Relaxed structures from a DFT study of an adlayer of CH3CH(CH2)CH3 on Al-terminated RuAl(100)

They can include metastable forms and reference structures, such as a clean host or a free molecule. Learned potentials proposed many of the starting structures, and made any amorphous part.

A slab (Al48C28H63Ru36), relaxed in rev-vdW-DF2 with the first 48 atoms held:
175
Lattice="10.7907 0 0 -4.1503 9.9606 0 0 0 27.5" pbc="T T F"
Al 0 0 6
Al 4.15 0.83 6
Al 8.3 1.66 6
Al 1.66 2.49 6
Al 5.81 3.32 6
Al -0.83 4.15 6
Al 3.32 4.98 6
Al 7.471 5.81 6
Al 0.83 6.64 6
Al 4.98 7.471 6
Al -1.66 8.3 6
Al 2.49 9.131 6
Ru 2.075 0.415 7.496
Ru 6.225 1.245 7.496
Ru -0.415 2.075 7.496
Ru 3.735 2.905 7.496
Ru 7.886 3.735 7.496
Ru 1.245 4.565 7.496
Ru 5.395 5.395 7.496
Ru -1.245 6.225 7.496
Ru 2.905 7.056 7.496
Ru 7.055 7.886 7.496
Ru 0.415 8.716 7.496
Ru 4.565 9.546 7.496
Al 0 0 8.993
Al 4.15 0.83 8.993
Al 8.3 1.66 8.993
Al 1.66 2.49 8.993
Al 5.81 3.32 8.993
Al -0.83 4.15 8.993
Al 3.32 4.98 8.993
Al 7.471 5.81 8.993
Al 0.83 6.64 8.993
Al 4.98 7.471 8.993
Al -1.66 8.3 8.993
Al 2.49 9.131 8.993
Ru 2.075 0.415 10.489
Ru 6.225 1.245 10.489
Ru -0.415 2.075 10.489
Ru 3.735 2.905 10.489
Ru 7.886 3.735 10.489
Ru 1.245 4.565 10.489
Ru 5.395 5.395 10.489
Ru -1.245 6.225 10.489
Ru 2.905 7.056 10.489
Ru 7.055 7.886 10.489
Ru 0.415 8.716 10.489
Ru 4.565 9.546 10.489
Al 4.992 7.446 11.945
Al 2.472 9.145 11.944
Al 0.006 0.044 11.96
Al 4.16 0.886 11.982
Al 8.332 1.695 12.002
Al 1.67 2.483 12.006
Al 5.813 3.316 12.007
Al -0.837 4.155 12.013
Al 3.292 4.963 11.988
Al 7.46 5.768 11.989
Al 0.821 6.593 12.002
Al -1.667 8.287 11.97
Ru 2.898 7.03 13.444
Ru 0.369 8.724 13.445
Ru 4.552 9.57 13.443
Ru 2.091 0.409 13.503
Ru 6.269 1.295 13.532
Ru -1.244 6.206 13.516
Ru 7.077 7.889 13.457
Ru -0.376 2.187 13.618
Ru 3.694 2.995 13.612
Ru 7.904 3.69 13.62
Ru 1.242 4.474 13.646
Ru 5.354 5.311 13.553
Al 10.776 0.013 14.688
Al 4.18 0.845 14.736
Al 4.988 7.461 14.651
Al 2.474 9.114 14.682
Al 7.45 5.812 14.766
Al 0.828 6.693 14.889
Al -1.678 8.255 15.043
Al 8.371 1.611 15.106
Al 1.711 2.374 15.245
Al 5.78 3.247 15.169
Al 3.265 5.134 15.178
Al -0.858 4.23 15.255
H 2.949 8.042 16.493
H 2.407 9.805 16.54
H 5.042 9.064 16.643
H 10.62 0.199 16.688
H 8.372 5.619 16.656
H 6.861 6.678 16.692
C 0.685 7.057 16.829
H 2.653 0.869 16.98
H -0.346 6.772 17.023
H 4.97 7.03 17.039
C -2.036 8.424 17.044
H -2.929 9.041 16.953
H 5.676 4.652 17.097
C 2.431 8.828 17.073
H 0.358 9.159 17.056
C 8.265 1.528 17.154
C 2.333 1.906 17.179
H 3.271 2.482 17.171
H -0.496 2.902 17.228
C 5.986 3.597 17.164
H 7.081 3.64 17.212
C 3.15 5.106 17.227
H 7.21 1.312 17.324
C -0.515 3.999 17.324
H 0.553 4.266 17.303
C 7.671 6.212 17.283
H 1.283 6.263 17.272
C 5.725 9.601 17.309
H 8.355 2.579 17.437
H 3.818 4.263 17.387
H 2.154 4.668 17.386
C 1.029 8.392 17.479
H -1.308 9.094 17.507
H 4.992 1.065 17.804
H 7.2 5.484 17.939
H 6.292 8.885 17.899
H 3.098 9.054 17.902
C -2.319 7.266 18.006
C 9.175 0.712 18.096
C 4.776 6.807 18.107
H -1.358 6.804 18.238
H 2.684 6.964 18.158
C 3.425 6.184 18.296
H 9.978 1.393 18.395
H 5.556 6.128 18.448
H 0.661 2.303 18.464
C 5.43 3.075 18.504
H 4.386 3.395 18.546
C 1.689 1.956 18.601
H -2.031 4.878 18.64
C 5.372 1.574 18.701
H 4.871 7.73 18.683
C -1.06 4.391 18.753
H -3.06 9.825 18.767
H 0.39 6.04 18.897
H 6.346 1.153 18.965
C 0.857 8.422 19.01
H 2.416 3.918 19.185
C 1.621 0.625 19.328
H -0.192 8.282 19.295
H 8.679 2.596 19.429
C -2.9 7.51 19.419
H 6.9 7.979 19.447
H 3.797 9.302 19.404
H 1.193 9.371 19.435
H 2.633 0.242 19.538
C 8.653 0.18 19.456
H 4.687 1.332 19.528
C -0.145 5.342 19.532
H 1.435 7.631 19.503
C 2.302 2.924 19.601
H 6.144 4.784 19.72
C -1.336 3.275 19.767
C 6.079 3.688 19.754
C 3.342 5.874 19.814
H 7.087 3.299 19.909
H 7.79 6.532 19.92
H 8.157 0.958 20.049
H 3.276 2.573 19.968
H -0.441 2.695 20.025
H -2.226 8.119 20.034
H 5.364 9.79 20.048
H 0.597 4.759 20.089
H 4.003 5.06 20.126
H 2.33 5.65 20.16
H 1.11 0.749 20.299
H -0.719 5.916 20.277
H 3.669 6.779 20.357
H 1.653 2.997 20.489
H 5.492 3.428 20.653
H 9.1 3.743 20.701

A slab (Al48C28H63Ru36), relaxed in rev-vdW-DF2 with the first 48 atoms held:
175
Lattice="10.7907 0 0 -4.1503 9.9606 0 0 0 27.5" pbc="T T F"
Al 0 0 6
Al 4.15 0.83 6
Al 8.3 1.66 6
Al 1.66 2.49 6
Al 5.81 3.32 6
Al -0.83 4.15 6
Al 3.32 4.98 6
Al 7.471 5.81 6
Al 0.83 6.64 6
Al 4.98 7.471 6
Al -1.66 8.3 6
Al 2.49 9.131 6
Ru 2.075 0.415 7.496
Ru 6.225 1.245 7.496
Ru -0.415 2.075 7.496
Ru 3.735 2.905 7.496
Ru 7.886 3.735 7.496
Ru 1.245 4.565 7.496
Ru 5.395 5.395 7.496
Ru -1.245 6.225 7.496
Ru 2.905 7.056 7.496
Ru 7.055 7.886 7.496
Ru 0.415 8.716 7.496
Ru 4.565 9.546 7.496
Al 0 0 8.993
Al 4.15 0.83 8.993
Al 8.3 1.66 8.993
Al 1.66 2.49 8.993
Al 5.81 3.32 8.993
Al -0.83 4.15 8.993
Al 3.32 4.98 8.993
Al 7.471 5.81 8.993
Al 0.83 6.64 8.993
Al 4.98 7.471 8.993
Al -1.66 8.3 8.993
Al 2.49 9.131 8.993
Ru 2.075 0.415 10.489
Ru 6.225 1.245 10.489
Ru -0.415 2.075 10.489
Ru 3.735 2.905 10.489
Ru 7.886 3.735 10.489
Ru 1.245 4.565 10.489
Ru 5.395 5.395 10.489
Ru -1.245 6.225 10.489
Ru 2.905 7.056 10.489
Ru 7.055 7.886 10.489
Ru 0.415 8.716 10.489
Ru 4.565 9.546 10.489
Al 0.025 0.003 11.977
Al 4.133 0.807 12.006
Al 8.286 1.664 11.971
Al 1.602 2.488 12.031
Al 5.798 3.305 11.954
Al -0.808 4.122 11.988
Al 3.319 4.943 11.977
Al 7.497 5.828 11.966
Al 0.834 6.643 11.972
Al 4.982 7.517 11.967
Al -1.67 8.322 12.006
Al 2.514 9.134 11.982
Ru 5.394 5.404 13.441
Ru 6.22 1.245 13.516
Ru 3.674 2.83 13.507
Ru 7.894 3.705 13.5
Ru 1.291 4.607 13.549
Ru -1.183 6.238 13.511
Ru 2.905 7.01 13.471
Ru 7.06 7.949 13.527
Ru 0.406 8.708 13.498
Ru 2.041 0.449 13.621
Ru -0.485 1.953 13.617
Ru 4.627 9.667 13.61
Al 5.765 3.334 14.699
Al -0.803 4.124 14.727
Al 7.487 5.816 14.692
Al 4.979 7.484 14.708
Al 2.504 9.11 14.731
Al 3.396 4.927 14.993
Al -1.638 8.269 14.977
Al 4.192 0.736 15.084
Al 1.576 2.539 15.076
Al 0.915 6.734 15.091
Al 8.126 1.738 15.25
Al 6.657 9.895 15.328
H -0.944 4.709 16.549
H 3.988 7.054 16.458
H 3.198 8.629 16.535
H 7.212 6.678 16.582
H 1.794 9.841 16.59
H 3.903 2.082 16.867
H -1.105 2.93 16.888
H 4.301 3.645 16.94
H 7.263 3.299 17.024
C 3.837 4.643 16.956
H 7.888 5.059 17.039
H 5.679 7.437 17.007
C -1.717 8.171 16.959
H 2.874 0.723 17.096
C 3.936 1.009 17.095
C 1.421 2.639 17.095
H 1.185 4.694 17.147
H 2.343 6.32 17.134
C 1.396 6.874 17.088
H 6.448 1.778 17.224
H -0.903 6.253 17.185
H -2.638 8.708 17.209
C 2.45 9.149 17.159
C 7.451 2.229 17.257
C -0.744 3.888 17.277
C 7.781 6.11 17.346
C 4.713 6.997 17.294
H -0.894 8.793 17.303
C 10.274 0.041 17.393
H 9.944 1.09 17.359
H 0.977 1.7 17.432
H 5.168 9.457 17.392
H 2.426 2.638 17.504
H 2.922 4.5 17.534
H 5.783 5.158 17.533
C -1.711 6.82 17.643
C 0.718 3.854 17.662
H 0.715 6.265 17.679
C 4.783 5.545 17.752
H 3.067 9.799 17.777
C 1.571 8.153 17.894
H 0.588 8.619 17.965
H -1.398 4.177 18.101
H 4.315 7.671 18.054
H 7.13 6.105 18.224
H 5.436 0.464 18.587
C 4.45 0.931 18.564
H 9.117 2.186 18.628
H 5.311 2.932 18.6
H -2.889 9.558 18.593
C 8.026 2.2 18.728
C -3.95 9.756 18.782
H 7.567 4.362 19.009
H 6.43 7.612 18.99
C 4.603 2.319 19.163
H 3.633 2.833 19.174
C 0.893 4.125 19.172
C -1.466 6.808 19.161
H -0.891 9.149 19.246
H 8.132 0.067 19.308
C 4.573 5.482 19.281
C 2.026 7.919 19.348
H 0.746 1.817 19.392
H 0.811 5.201 19.381
H -0.473 7.19 19.418
H 3.098 7.715 19.44
H 1.876 3.792 19.535
H 3.504 5.579 19.517
C 6.315 8.542 19.547
C 3.562 0.185 19.563
C 7.711 1.016 19.649
C 7.704 3.445 19.587
H -1.539 5.789 19.568
H 4.924 4.543 19.711
H -2.208 7.422 19.689
H 2.658 0.774 19.755
H 6.638 0.893 19.82
C 0.223 0.951 19.789
H 0.127 3.629 19.783
H 5.103 6.291 19.802
H 1.505 7.058 19.789
H 5.252 8.653 19.809
H 1.807 8.79 19.98
H 10.021 1.257 20.129
H 4.948 2.259 20.209
H 6.791 3.303 20.178
H 8.521 3.618 20.309
H 4.091 0.085 20.526
H 6.863 8.428 20.496
H 8.152 1.213 20.639
H 0.772 0.624 20.688

A slab (Al48C32H72Ru36), relaxed in rev-vdW-DF2 with the first 48 atoms held:
188
Lattice="10.7907 0 0 -4.1503 9.9606 0 0 0 27.5" pbc="T T F"
Al 0 0 6
Al 4.15 0.83 6
Al 8.3 1.66 6
Al 1.66 2.49 6
Al 5.81 3.32 6
Al -0.83 4.15 6
Al 3.32 4.98 6
Al 7.471 5.81 6
Al 0.83 6.64 6
Al 4.98 7.471 6
Al -1.66 8.3 6
Al 2.49 9.131 6
Ru 2.075 0.415 7.496
Ru 6.225 1.245 7.496
Ru -0.415 2.075 7.496
Ru 3.735 2.905 7.496
Ru 7.886 3.735 7.496
Ru 1.245 4.565 7.496
Ru 5.395 5.395 7.496
Ru -1.245 6.225 7.496
Ru 2.905 7.056 7.496
Ru 7.055 7.886 7.496
Ru 0.415 8.716 7.496
Ru 4.565 9.546 7.496
Al 0 0 8.993
Al 4.15 0.83 8.993
Al 8.3 1.66 8.993
Al 1.66 2.49 8.993
Al 5.81 3.32 8.993
Al -0.83 4.15 8.993
Al 3.32 4.98 8.993
Al 7.471 5.81 8.993
Al 0.83 6.64 8.993
Al 4.98 7.471 8.993
Al -1.66 8.3 8.993
Al 2.49 9.131 8.993
Ru 2.075 0.415 10.489
Ru 6.225 1.245 10.489
Ru -0.415 2.075 10.489
Ru 3.735 2.905 10.489
Ru 7.886 3.735 10.489
Ru 1.245 4.565 10.489
Ru 5.395 5.395 10.489
Ru -1.245 6.225 10.489
Ru 2.905 7.056 10.489
Ru 7.055 7.886 10.489
Ru 0.415 8.716 10.489
Ru 4.565 9.546 10.489
Al 0.002 0.017 11.967
Al 4.104 0.872 12.02
Al 8.339 1.636 11.959
Al 1.682 2.455 11.996
Al 5.766 3.335 11.97
Al -0.813 4.141 11.967
Al 3.322 4.997 11.967
Al 7.425 5.853 12.02
Al 0.869 6.617 11.959
Al 5.003 7.435 11.996
Al -1.704 8.315 11.97
Al 2.507 9.122 11.967
Ru 6.223 1.293 13.445
Ru 7.833 3.742 13.439
Ru -1.248 6.273 13.445
Ru 0.363 8.723 13.439
Ru -0.344 2.049 13.548
Ru 1.324 4.493 13.549
Ru 2.977 7.029 13.548
Ru 4.644 9.474 13.549
Ru 2.024 0.355 13.587
Ru 3.692 3.001 13.587
Ru 5.344 5.335 13.587
Ru 7.012 7.982 13.587
Al 8.316 1.671 14.671
Al -0.844 4.16 14.681
Al 0.846 6.651 14.671
Al 2.476 9.14 14.681
Al 4.207 0.864 14.91
Al 7.528 5.845 14.91
Al 1.719 2.336 15.146
Al 5.734 3.309 15.106
Al 5.039 7.316 15.146
Al -1.737 8.289 15.106
Al 10.678 0.101 15.317
Al 3.208 5.081 15.317
H 6.976 0.242 16.34
H -0.495 5.222 16.34
H 7.388 4.203 16.523
H -0.082 9.183 16.523
H 7.399 2.14 16.691
H -0.072 7.12 16.691
C 4.278 0.261 16.806
H 8.97 0.765 16.827
H -1.122 3.549 16.77
C 7.598 5.241 16.806
H 1.499 5.745 16.827
H 2.198 8.529 16.77
H 1.18 3.497 17.044
H 4.5 8.477 17.044
C 1.868 2.648 17.132
C 5.326 3.337 17.12
C -0.87 4.562 17.145
C 5.188 7.629 17.132
C -2.144 8.318 17.12
C 2.451 9.542 17.145
H 3.337 0.652 17.204
H -0.462 1.772 17.25
H 4.527 2.591 17.186
H 2.843 3.146 17.187
H 4.824 4.317 17.201
H 6.657 5.632 17.204
H 2.858 6.752 17.25
H -2.944 7.571 17.186
H 6.163 8.127 17.187
H -2.646 9.297 17.201
C 9.991 0.728 17.264
C 2.52 5.708 17.264
C 5.428 0.261 17.804
C 7.514 2.328 17.777
H -0.021 4.429 17.814
C -2.042 5.242 17.804
C 0.044 7.308 17.777
H 3.3 9.409 17.814
H 5.694 1.3 17.916
H 8.495 2.769 17.91
H -1.777 6.281 17.916
H 1.025 7.749 17.91
H 1.119 0.967 18.178
H 4.439 5.947 18.178
H 7.555 1.36 18.257
C 6.368 3.201 18.263
H 0.084 6.341 18.258
C -1.102 8.181 18.263
H 6.773 4.197 18.36
H -0.698 9.177 18.36
C 1.593 1.902 18.466
H 1.605 4.338 18.516
C 4.913 6.883 18.466
H 4.926 9.319 18.516
C 9.76 0.168 18.733
C 2.29 5.148 18.733
H 3.748 1.764 18.824
H 3.97 3.757 18.821
H 7.068 6.745 18.824
H -3.5 8.737 18.821
H -0.298 2.904 19.003
H 3.022 7.884 19.003
C 2.81 1.504 19.304
C 8.702 4.752 19.285
C 6.13 6.484 19.304
C 1.232 9.732 19.285
H 8.6 3.678 19.421
H 1.13 8.658 19.421
H 2.797 0.43 19.484
C 0.643 2.592 19.452
C 3.43 4.446 19.457
H 6.118 5.41 19.483
C 3.963 7.573 19.452
C 6.75 9.426 19.457
H 6.344 0.043 19.737
C 6.002 2.859 19.734
H -1.126 5.023 19.737
C -1.469 7.84 19.734
H 8.95 2.028 19.767
H 1.48 7.009 19.767
H 0.822 0.151 19.916
H 4.614 0.24 19.898
C 9.032 0.953 19.882
H 5.242 2.092 19.87
H 1.096 3.455 19.945
H 4.143 5.131 19.916
H 7.934 5.221 19.898
C 1.562 5.934 19.882
H -2.228 7.072 19.87
H 4.416 8.436 19.945
H 8.019 0.564 20.044
H 0.549 5.545 20.044
H 0.408 1.905 20.271
H 2.81 1.978 20.294
H 6.904 2.511 20.255
H 5.657 3.744 20.282
H 3.008 3.873 20.293
H 3.729 6.885 20.271
H 6.13 6.958 20.294
H -0.567 7.491 20.255
H -1.813 8.724 20.282
H 6.329 8.854 20.293
H 9.564 0.792 20.831
H 2.094 5.772 20.831

A slab (Al48C32H72Ru36), relaxed in rev-vdW-DF2 with the first 48 atoms held:
188
Lattice="10.7907 0 0 -4.1503 9.9606 0 0 0 27.5" pbc="T T F"
Al 0 0 6
Al 4.15 0.83 6
Al 8.3 1.66 6
Al 1.66 2.49 6
Al 5.81 3.32 6
Al -0.83 4.15 6
Al 3.32 4.98 6
Al 7.471 5.81 6
Al 0.83 6.64 6
Al 4.98 7.471 6
Al -1.66 8.3 6
Al 2.49 9.131 6
Ru 2.075 0.415 7.496
Ru 6.225 1.245 7.496
Ru -0.415 2.075 7.496
Ru 3.735 2.905 7.496
Ru 7.886 3.735 7.496
Ru 1.245 4.565 7.496
Ru 5.395 5.395 7.496
Ru -1.245 6.225 7.496
Ru 2.905 7.056 7.496
Ru 7.055 7.886 7.496
Ru 0.415 8.716 7.496
Ru 4.565 9.546 7.496
Al 0 0 8.993
Al 4.15 0.83 8.993
Al 8.3 1.66 8.993
Al 1.66 2.49 8.993
Al 5.81 3.32 8.993
Al -0.83 4.15 8.993
Al 3.32 4.98 8.993
Al 7.471 5.81 8.993
Al 0.83 6.64 8.993
Al 4.98 7.471 8.993
Al -1.66 8.3 8.993
Al 2.49 9.131 8.993
Ru 2.075 0.415 10.489
Ru 6.225 1.245 10.489
Ru -0.415 2.075 10.489
Ru 3.735 2.905 10.489
Ru 7.886 3.735 10.489
Ru 1.245 4.565 10.489
Ru 5.395 5.395 10.489
Ru -1.245 6.225 10.489
Ru 2.905 7.056 10.489
Ru 7.055 7.886 10.489
Ru 0.415 8.716 10.489
Ru 4.565 9.546 10.489
Al 0.002 0.017 11.967
Al 4.105 0.872 12.021
Al 8.34 1.637 11.959
Al 1.683 2.455 11.996
Al 5.767 3.335 11.97
Al -0.813 4.142 11.967
Al 3.322 4.998 11.967
Al 7.425 5.853 12.021
Al 0.869 6.617 11.959
Al 5.003 7.435 11.996
Al -1.704 8.315 11.97
Al 2.507 9.122 11.967
Ru 6.223 1.293 13.445
Ru 7.834 3.743 13.439
Ru -1.247 6.273 13.445
Ru 0.363 8.723 13.44
Ru -0.343 2.049 13.547
Ru 1.325 4.493 13.549
Ru 2.977 7.029 13.548
Ru 4.644 9.474 13.549
Ru 2.024 0.355 13.587
Ru 3.693 3.002 13.587
Ru 5.344 5.335 13.588
Ru 7.013 7.982 13.586
Al 8.318 1.671 14.671
Al -0.843 4.159 14.682
Al 0.847 6.651 14.671
Al 2.477 9.14 14.682
Al 4.208 0.865 14.91
Al 7.528 5.845 14.91
Al 1.72 2.336 15.146
Al 5.734 3.309 15.106
Al 5.04 7.316 15.145
Al -1.736 8.29 15.106
Al 10.679 0.101 15.317
Al 3.208 5.082 15.317
H 6.974 0.244 16.339
H -0.497 5.225 16.338
H 7.39 4.204 16.524
H -0.08 9.184 16.524
H 7.399 2.141 16.691
H -0.072 7.121 16.692
C 4.279 0.263 16.807
H 8.97 0.767 16.826
H -1.12 3.551 16.771
C 7.599 5.243 16.806
H 1.5 5.747 16.826
H 2.2 8.531 16.772
H 1.179 3.497 17.044
H 4.499 8.478 17.043
C 1.869 2.649 17.132
C 5.327 3.338 17.12
C -0.869 4.565 17.145
C 5.189 7.63 17.131
C -2.144 8.319 17.12
C 2.451 9.544 17.145
H 3.338 0.653 17.206
H -0.461 1.773 17.25
H 4.527 2.592 17.187
H 2.843 3.149 17.187
H 4.826 4.318 17.2
H 6.658 5.633 17.206
H 2.858 6.753 17.25
H -2.943 7.573 17.187
H 6.163 8.128 17.187
H -2.645 9.299 17.2
C 9.991 0.729 17.263
C 2.521 5.71 17.264
C 5.429 0.263 17.806
C 7.515 2.33 17.777
H -0.018 4.434 17.813
C -2.042 5.244 17.805
C 0.045 7.31 17.778
H 3.302 9.414 17.814
H 5.695 1.302 17.918
H 8.496 2.771 17.909
H -1.776 6.283 17.917
H 1.026 7.751 17.909
H 1.121 0.967 18.178
H 4.44 5.948 18.177
H 7.557 1.363 18.258
C 6.369 3.202 18.263
H 0.086 6.343 18.259
C -1.101 8.183 18.263
H 6.772 4.199 18.36
H -0.698 9.179 18.36
C 1.593 1.903 18.465
H 1.607 4.339 18.516
C 4.913 6.884 18.465
H 4.927 9.318 18.515
C 9.761 0.168 18.732
C 2.291 5.149 18.733
H 3.749 1.766 18.826
H 3.972 3.759 18.821
H 7.069 6.747 18.826
H -3.499 8.739 18.821
H -0.298 2.905 19
H 3.022 7.884 19
C 2.81 1.506 19.305
C 8.703 4.753 19.286
C 6.13 6.486 19.305
C 1.232 9.733 19.286
H 8.601 3.679 19.421
H 1.13 8.659 19.422
H 2.798 0.432 19.485
C 0.643 2.593 19.451
C 3.431 4.447 19.457
H 6.118 5.412 19.484
C 3.962 7.574 19.45
C 6.751 9.427 19.457
H 6.345 0.043 19.739
C 6.003 2.861 19.734
H -1.126 5.025 19.738
C -1.467 7.842 19.735
H 8.949 2.028 19.767
H 1.478 7.009 19.767
H 0.822 0.153 19.917
H 4.615 0.241 19.899
C 9.032 0.953 19.881
H 5.245 2.092 19.87
H 1.094 3.457 19.943
H 4.143 5.133 19.916
H 7.934 5.222 19.898
C 1.562 5.934 19.882
H -2.225 7.073 19.87
H 4.414 8.438 19.943
H 8.019 0.563 20.042
H 0.55 5.543 20.044
H 0.407 1.907 20.27
H 2.809 1.98 20.295
H 6.906 2.515 20.255
H 5.657 3.745 20.281
H 3.009 3.874 20.292
H 3.728 6.887 20.269
H 6.128 6.96 20.295
H -0.564 7.496 20.256
H -1.814 8.726 20.281
H 6.329 8.854 20.292
H 9.562 0.791 20.831
H 2.094 5.773 20.831

A slab (Al48C32H72Ru36), relaxed in rev-vdW-DF2 with the first 48 atoms held:
188
Lattice="10.7907 0 0 -4.1503 9.9606 0 0 0 27.5" pbc="T T F"
Al 0 0 6
Al 4.15 0.83 6
Al 8.3 1.66 6
Al 1.66 2.49 6
Al 5.81 3.32 6
Al -0.83 4.15 6
Al 3.32 4.98 6
Al 7.471 5.81 6
Al 0.83 6.64 6
Al 4.98 7.471 6
Al -1.66 8.3 6
Al 2.49 9.131 6
Ru 2.075 0.415 7.496
Ru 6.225 1.245 7.496
Ru -0.415 2.075 7.496
Ru 3.735 2.905 7.496
Ru 7.886 3.735 7.496
Ru 1.245 4.565 7.496
Ru 5.395 5.395 7.496
Ru -1.245 6.225 7.496
Ru 2.905 7.056 7.496
Ru 7.055 7.886 7.496
Ru 0.415 8.716 7.496
Ru 4.565 9.546 7.496
Al 0 0 8.993
Al 4.15 0.83 8.993
Al 8.3 1.66 8.993
Al 1.66 2.49 8.993
Al 5.81 3.32 8.993
Al -0.83 4.15 8.993
Al 3.32 4.98 8.993
Al 7.471 5.81 8.993
Al 0.83 6.64 8.993
Al 4.98 7.471 8.993
Al -1.66 8.3 8.993
Al 2.49 9.131 8.993
Ru 2.075 0.415 10.489
Ru 6.225 1.245 10.489
Ru -0.415 2.075 10.489
Ru 3.735 2.905 10.489
Ru 7.886 3.735 10.489
Ru 1.245 4.565 10.489
Ru 5.395 5.395 10.489
Ru -1.245 6.225 10.489
Ru 2.905 7.056 10.489
Ru 7.055 7.886 10.489
Ru 0.415 8.716 10.489
Ru 4.565 9.546 10.489
Al 10.755 0.02 11.96
Al 4.178 0.793 12.011
Al 8.295 1.66 11.987
Al 1.648 2.497 11.969
Al 5.858 3.301 11.986
Al -0.845 4.17 11.981
Al 3.285 5 11.96
Al 7.498 5.774 12.011
Al 0.824 6.64 11.987
Al 4.968 7.477 11.969
Al -1.613 8.281 11.986
Al 2.475 9.15 11.981
Ru 2.079 0.363 13.454
Ru 6.251 1.252 13.546
Ru -0.48 2.149 13.541
Ru 3.782 2.885 13.46
Ru 1.175 4.598 13.55
Ru 5.399 5.343 13.454
Ru -1.22 6.232 13.546
Ru 2.84 7.129 13.541
Ru 7.103 7.865 13.46
Ru 4.495 9.578 13.55
Ru 7.939 3.691 13.597
Ru 0.469 8.671 13.597
Al 1.67 2.486 14.693
Al 3.312 4.969 14.666
Al 4.99 7.466 14.693
Al 6.632 9.949 14.666
Al 4.035 0.862 15.001
Al 5.893 3.266 15.028
Al 7.356 5.842 15.001
Al -1.577 8.246 15.028
Al -0.87 4.32 15.154
Al 2.45 9.3 15.154
Al 8.434 1.606 15.269
Al 0.964 6.586 15.269
H 1.149 1.536 16.379
H 4.469 6.517 16.379
H 3.731 3.177 16.604
H 7.051 8.157 16.604
H 10.137 0.849 16.794
H 1.878 3.152 16.834
H 4.505 4.731 16.812
H 2.666 5.829 16.794
H 5.199 8.132 16.834
H -2.965 9.711 16.812
H 6.265 1.647 16.892
H -1.205 6.627 16.892
C 3.698 0.803 17.005
C 6.222 2.746 16.974
H -0.541 3.169 17.043
C 7.018 5.784 17.005
C -1.249 7.726 16.974
H 2.779 8.149 17.043
H 6.928 4.7 17.07
H -0.542 9.681 17.07
C 9.109 0.971 17.203
C 1.55 2.165 17.199
H 7.255 3.007 17.216
H 8.665 3.782 17.193
C -1.082 4.114 17.161
H 1.238 4.93 17.201
C 1.639 5.952 17.203
C 4.87 7.146 17.199
H -0.215 7.988 17.216
H 1.195 8.762 17.193
C 2.238 9.094 17.161
H 4.558 9.91 17.201
H 4.703 0.974 17.375
C 4.107 3.868 17.367
H 8.023 5.954 17.375
C -3.363 8.849 17.367
H 0.685 2.351 17.825
H 4.005 7.331 17.825
C 2.582 1.355 17.934
C 5.902 6.335 17.934
H 3.274 4.207 17.977
H 6.595 9.187 17.977
C 5.214 3.13 18.088
C -2.256 8.11 18.088
H 2.02 0.463 18.19
H 5.34 5.444 18.19
H 7.176 0.757 18.276
H -0.294 5.737 18.276
H 4.756 2.193 18.373
H -0.865 2.419 18.435
H -2.715 7.174 18.373
H 2.455 7.399 18.435
C -0.728 4.775 18.532
C 2.592 9.756 18.532
C 9.369 1.52 18.661
C 1.899 6.5 18.661
H 1.234 3.852 18.91
H 4.554 8.832 18.91
H 7.635 2.78 18.978
H 7.936 4.84 19.033
H 0.165 7.761 18.978
H 0.466 9.821 19.033
H 0.535 0.684 19.178
H 3.856 5.665 19.178
C 2.831 1.928 19.355
H 3.132 2.972 19.393
C 0.294 4.054 19.415
C 6.152 6.908 19.355
H 6.452 7.952 19.393
C 3.615 9.034 19.415
C 5.572 0.107 19.479
C 8.267 2.102 19.538
C 5.608 3.684 19.476
H 6.39 4.437 19.495
C -1.898 5.088 19.479
C 0.797 7.083 19.538
C -1.863 8.664 19.476
H -1.08 9.418 19.495
C 10.328 0.763 19.6
C 2.857 5.744 19.6
H 5.564 1.165 19.747
H -1.907 6.145 19.747
H -0.085 3.12 19.829
H 3.235 8.101 19.829
H 3.572 1.356 19.918
H 1.894 1.856 19.92
H 2.539 4.746 19.904
H 6.893 6.336 19.918
H 5.214 6.837 19.92
H 5.859 9.727 19.904
H 4.73 4.123 19.964
H -2.74 9.104 19.964
H 7.633 1.388 20.06
H 5.941 2.879 20.142
H 0.162 6.369 20.06
H -1.529 7.859 20.142
H 8.751 2.685 20.333
H 0.52 4.669 20.294
H 1.281 7.665 20.333
H 3.84 9.649 20.294
H -1.824 4.54 20.428
H 1.496 9.521 20.428
H -0.367 1.338 20.537
H 2.953 6.318 20.537
